Relaxed structures: P63/mmc C(0001) on F-43m InAs(110)

10 cells of C(0001) on 2 of InAs(110), with [1-100] along [1-10]; the film is strained by +1.2% and −0.9% in the plane and +0.2% along its normal. The learned potential PET-MAD placed the film on the substrate, for up to three pairs of terminations. DFT then relaxed up to 6 Å on each side of the interface, with the rest of the substrate held and the rest of the film rigid, and the same atoms of each slab alone.

The interface (As22C80In22), relaxed in r2SCAN+rVV10:
124
Lattice="4.3047 0 0 0 12.1754 0 0 0 50.4" pbc="T T F"
As 2.158 1.722 7.196
As 2.158 7.81 7.196
In 0.003 0.433 7.928
In 0.003 6.521 7.928
In 2.162 3.034 9.507
In 2.162 9.122 9.507
As 0.009 4.554 9.63
As 0.009 10.642 9.63
As 2.156 1.553 11.723
As 2.156 7.641 11.723
In 0.003 0.021 11.782
In 0.003 6.109 11.782
In 2.152 3.044 13.899
As 0 4.566 13.899
In 2.152 9.132 13.899
As 0 10.653 13.899
In 0 0 16.051
As 2.152 1.522 16.051
In 0 6.088 16.051
As 2.152 7.61 16.051
In 2.152 3.044 18.204
As 0 4.566 18.204
In 2.152 9.132 18.204
As 0 10.653 18.204
In 0 0 20.356
As 2.152 1.522 20.356
In 0 6.088 20.356
As 2.152 7.61 20.356
In 2.152 3.044 22.508
As 0 4.566 22.508
In 2.152 9.132 22.508
As 0 10.653 22.508
In 4.292 0.022 24.645
In 4.291 6.109 24.64
As 2.139 1.561 24.7
As 2.138 7.643 24.697
As 4.283 4.575 26.811
As 4.283 10.658 26.812
In 2.132 3.038 26.929
In 2.13 9.123 26.924
In 4.291 0.458 28.522
In 4.277 6.529 28.548
As 2.124 7.836 29.245
As 2.139 1.747 29.25
C 0.54 1.09 32.746
C 3.415 1.094 32.744
C 1.262 2.308 32.748
C 2.692 2.311 32.749
C 0.543 3.527 32.735
C 3.417 3.526 32.734
C 1.266 4.745 32.722
C 2.696 4.744 32.717
C 0.54 5.963 32.725
C 3.415 5.963 32.726
C 1.263 7.18 32.737
C 2.691 7.177 32.742
C 0.541 8.398 32.736
C 3.415 8.394 32.736
C 1.263 9.614 32.735
C 2.691 9.613 32.734
C 0.539 10.829 32.729
C 3.414 10.83 32.733
C 1.26 12.047 32.735
C 2.691 12.05 32.733
C 0.553 1.082 36.133
C 1.983 1.083 36.131
C 2.706 2.3 36.133
C 4.136 2.3 36.133
C 0.553 3.517 36.132
C 1.983 3.517 36.132
C 2.706 4.735 36.13
C 4.136 4.735 36.13
C 0.554 5.953 36.131
C 1.984 5.952 36.13
C 2.706 7.169 36.13
C 4.136 7.17 36.131
C 0.554 8.388 36.13
C 1.985 8.388 36.13
C 2.706 9.606 36.129
C 4.135 9.605 36.13
C 0.552 10.823 36.129
C 1.982 10.822 36.129
C 2.705 12.04 36.13
C 4.135 12.041 36.13
C 0.43 1.1 39.498
C 3.304 1.1 39.498
C 1.151 2.318 39.498
C 2.583 2.318 39.498
C 0.43 3.535 39.498
C 3.304 3.535 39.498
C 1.151 4.753 39.498
C 2.583 4.753 39.498
C 0.43 5.97 39.498
C 3.304 5.971 39.498
C 1.151 7.188 39.498
C 2.583 7.188 39.498
C 0.43 8.406 39.498
C 3.304 8.406 39.498
C 1.151 9.623 39.498
C 2.583 9.623 39.498
C 0.43 10.841 39.498
C 3.304 10.841 39.498
C 1.151 12.058 39.498
C 2.583 12.058 39.498
C 0.371 1.091 43.002
C 1.803 1.091 43.002
C 2.524 2.308 43.002
C 3.955 2.308 43.002
C 0.371 3.526 43.002
C 1.803 3.526 43.002
C 2.524 4.743 43.002
C 3.955 4.743 43.002
C 0.371 5.961 43.002
C 1.803 5.961 43.002
C 2.524 7.178 43.002
C 3.955 7.178 43.002
C 0.371 8.396 43.002
C 1.803 8.396 43.002
C 2.524 9.614 43.002
C 3.955 9.613 43.002
C 0.371 10.831 43.002
C 1.803 10.831 43.002
C 2.524 12.049 43.002
C 3.955 12.049 43.002

The strained slab of P63/mmc C(0001) alone (C80), relaxed in r2SCAN+rVV10:
80
Lattice="4.3047 0 0 0 12.1754 0 0 0 24" pbc="T T F"
C 0.447 1.081 6.922
C 3.322 1.082 6.922
C 1.171 2.298 6.923
C 2.601 2.301 6.922
C 0.45 3.517 6.924
C 3.325 3.518 6.923
C 1.17 4.736 6.922
C 2.6 4.734 6.921
C 3.326 5.949 6.921
C 0.45 5.955 6.923
C 1.175 7.171 6.921
C 2.604 7.166 6.925
C 0.452 8.387 6.923
C 3.327 8.384 6.921
C 1.171 9.606 6.919
C 2.602 9.602 6.924
C 0.449 10.823 6.924
C 3.324 10.822 6.922
C 1.171 12.041 6.921
C 2.6 12.04 6.924
C 0.525 1.086 10.331
C 1.955 1.086 10.327
C 2.68 2.303 10.327
C 4.109 2.304 10.332
C 0.526 3.52 10.33
C 1.955 3.521 10.329
C 2.679 4.737 10.329
C 4.109 4.739 10.329
C 0.525 5.957 10.335
C 1.954 5.954 10.326
C 2.677 7.173 10.329
C 4.108 7.173 10.329
C 0.524 8.39 10.33
C 1.952 8.389 10.329
C 2.675 9.607 10.328
C 4.106 9.608 10.334
C 0.523 10.826 10.33
C 1.953 10.827 10.328
C 2.678 12.044 10.33
C 4.107 12.044 10.33
C 0.538 1.097 13.738
C 3.412 1.097 13.738
C 1.259 2.314 13.738
C 2.691 2.314 13.738
C 0.538 3.532 13.738
C 3.412 3.532 13.738
C 1.259 4.749 13.738
C 2.691 4.749 13.738
C 0.538 5.967 13.738
C 3.412 5.967 13.738
C 1.259 7.184 13.738
C 2.691 7.184 13.738
C 0.538 8.402 13.738
C 3.412 8.402 13.738
C 1.259 9.619 13.738
C 2.691 9.619 13.738
C 0.538 10.837 13.738
C 3.412 10.837 13.738
C 1.259 12.055 13.738
C 2.691 12.054 13.738
C 0.479 1.087 17.242
C 1.911 1.087 17.242
C 2.632 2.304 17.242
C 4.063 2.304 17.242
C 0.479 3.522 17.242
C 1.911 3.522 17.242
C 2.632 4.74 17.242
C 4.063 4.74 17.242
C 0.479 5.957 17.242
C 1.911 5.957 17.242
C 2.632 7.175 17.242
C 4.063 7.175 17.242
C 0.479 8.392 17.242
C 1.911 8.392 17.242
C 2.632 9.61 17.242
C 4.063 9.61 17.242
C 0.479 10.827 17.242
C 1.911 10.827 17.242
C 2.632 12.045 17.242
C 4.063 12.045 17.242
